Relaxed structures from a DFT study of a free-standing (111) film of 3 cation layers cut from polar orthorhombic (Pca21) HfO2; polar axis c, with 4 H2O taken up on each face and 1 × (H⁺ taken off on the positive face and H⁺ added on the negative face) per 45 Å² cell

They can include metastable forms, forms that only their symmetry keeps from distorting, and reference structures, such as a clean host or a free molecule. Many lattices were held, and may come from another functional. Learned potentials proposed many of the starting structures, and made any amorphous part.

A film (16 H, 12 Hf and 32 O atoms), relaxed in r2SCAN+rVV10:
60
Lattice="7.1084 0 0 3.5377 6.319 0 0 0 27.2" pbc="T T F"
H 2.929 5.071 7.02
H 4.864 1.71 7.175
H 2.303 3.292 7.541
O 3.385 4.349 7.466
H 7.811 3.157 7.59
H 5.816 4.847 7.565
O 5.678 1.787 7.687
O 1.521 2.668 7.802
H 5.856 2.801 7.755
H 0.631 0.465 7.929
O 6.35 4.203 8.042
O 0.993 0.134 8.76
O 8.668 5.693 8.97
O 3.647 2.534 9.311
Hf 3.408 4.687 9.547
Hf 5.218 1.255 9.853
Hf 1.839 1.732 9.861
Hf 7.145 4.57 9.946
O 6.904 2.463 9.981
O 3.313 0.26 10.497
O 8.992 3.725 10.64
O 5.101 4.509 10.693
O 10.014 6.304 11.001
O 4.627 1.969 11.815
O 1.62 1.447 11.894
O 7.192 4.609 12.157
Hf 3.447 0.443 12.642
Hf 5.321 3.683 12.624
Hf 8.753 3.358 12.842
Hf 7.114 0.222 12.865
O 3.353 4.424 12.913
O 6.885 2.268 13.358
O 5.389 5.713 13.538
O 5.166 0.089 13.688
O 2.814 2.003 14.01
O 5.128 3.392 14.745
O 8.074 4.026 14.76
O 7.272 0.353 15.171
Hf 6.904 2.418 15.455
Hf 5.147 5.265 15.676
Hf 8.877 5.712 15.696
O 3.259 0.122 15.84
Hf 3.548 2.264 15.863
O 3.277 4.337 16.222
O 5.342 1.412 16.339
O 1.508 2.234 16.797
O 6.241 3.853 16.934
H 8.631 3.034 17.343
H 6.927 4.343 17.434
H 1.351 0.764 17.688
O 8.356 5.298 17.753
O 4.936 6.102 17.762
H 4.875 2.497 18.117
H 7.777 6.011 18.052
O 3.914 2.392 18.211
H 4.254 5.74 18.373
H 3.609 3.226 18.645
H 9.421 5.012 18.689
O 3.155 4.764 19.256
H 2.934 4.902 20.18

A film (16 H, 12 Hf and 32 O atoms), relaxed in r2SCAN+rVV10:
60
Lattice="7.1084 0 0 3.5377 6.319 0 0 0 27.1" pbc="T T F"
H 2.928 5.072 6.992
H 4.859 1.715 7.145
O 3.383 4.35 7.438
H 2.299 3.296 7.513
H 5.804 4.847 7.538
H 7.806 3.161 7.559
O 5.673 1.79 7.656
H 5.851 2.804 7.726
O 1.517 2.673 7.775
H 0.621 0.468 7.902
O 6.343 4.206 8.012
O 0.984 0.137 8.733
O 8.664 5.693 8.94
O 3.642 2.537 9.283
Hf 3.402 4.688 9.521
Hf 5.213 1.256 9.821
Hf 1.833 1.735 9.833
Hf 7.139 4.57 9.915
O 6.898 2.464 9.952
O 3.307 0.261 10.463
O 8.986 3.725 10.614
O 5.096 4.513 10.665
O 10.004 6.306 10.975
O 4.622 1.969 11.785
O 1.615 1.447 11.866
O 7.185 4.609 12.125
Hf 3.443 0.442 12.605
Hf 5.317 3.681 12.594
Hf 7.104 0.222 12.838
Hf 8.744 3.359 12.821
O 3.349 4.42 12.882
O 6.879 2.265 13.327
O 5.385 5.716 13.516
O 5.156 0.087 13.66
O 2.81 1.989 13.985
O 5.136 3.392 14.711
O 8.043 4.036 14.728
O 7.262 0.369 15.145
Hf 6.882 2.423 15.428
Hf 5.13 5.273 15.635
Hf 8.859 5.717 15.678
Hf 3.539 2.268 15.832
O 3.262 0.101 15.882
O 3.281 4.332 16.096
O 5.326 1.417 16.323
O 1.49 2.238 16.742
O 6.197 3.875 16.945
H 8.626 3.033 17.303
H 6.931 4.301 17.429
H 1.185 0.802 17.519
O 8.482 5.105 17.718
O 4.701 6.148 17.72
H 4.715 2.967 18.124
H 9.335 4.822 18.075
O 3.794 2.65 18.169
H 5.473 6.059 18.32
H 3.803 1.781 18.64
H 7.686 5.937 18.637
O 3.473 0.182 19.186
H 7.143 6.272 20.108

A film (16 H, 12 Hf and 32 O atoms), relaxed in r2SCAN+rVV10:
60
Lattice="7.1084 0 0 3.5377 6.319 0 0 0 27" pbc="T T F"
H 2.924 5.073 7.024
H 4.856 1.717 7.18
H 2.302 3.292 7.54
O 3.382 4.351 7.468
H 7.81 3.155 7.585
H 5.813 4.849 7.568
O 5.671 1.79 7.69
O 1.521 2.665 7.796
H 5.851 2.804 7.759
H 0.632 0.464 7.928
O 6.347 4.205 8.044
O 0.99 0.136 8.762
O 8.664 5.695 8.972
O 3.643 2.538 9.315
Hf 3.405 4.689 9.55
Hf 5.215 1.257 9.854
Hf 1.834 1.735 9.862
Hf 7.14 4.57 9.947
O 6.901 2.464 9.98
O 3.309 0.261 10.497
O 8.988 3.728 10.644
O 5.097 4.514 10.698
O 10.008 6.306 11.003
O 4.626 1.972 11.819
O 1.615 1.453 11.895
O 7.186 4.605 12.161
Hf 3.442 0.441 12.636
Hf 5.318 3.684 12.632
Hf 8.748 3.359 12.847
Hf 7.102 0.223 12.869
O 3.35 4.42 12.919
O 6.885 2.266 13.368
O 5.384 5.725 13.541
O 5.151 0.082 13.685
O 2.808 1.988 14.022
O 5.147 3.421 14.748
O 8.071 4.026 14.77
O 7.25 0.343 15.162
Hf 6.909 2.424 15.464
Hf 5.124 5.265 15.673
Hf 8.866 5.714 15.706
O 3.247 0.083 15.918
Hf 3.517 2.256 15.875
O 3.259 4.304 16.194
O 5.323 1.446 16.271
O 1.488 2.149 16.807
O 6.25 3.876 16.985
H 6.877 4.397 17.508
H 1.209 0.705 17.612
H 8.584 2.722 17.602
O 8.707 5.608 17.837
O 4.617 6.052 17.77
H 3.664 5.91 17.938
H 4.694 0.069 18.153
O 3.958 2.347 18.207
H 4.795 2.844 18.161
H 3.311 2.869 18.736
H 8.818 4.474 18.734
O 8.933 3.539 19.172
H 8.412 3.502 19.976
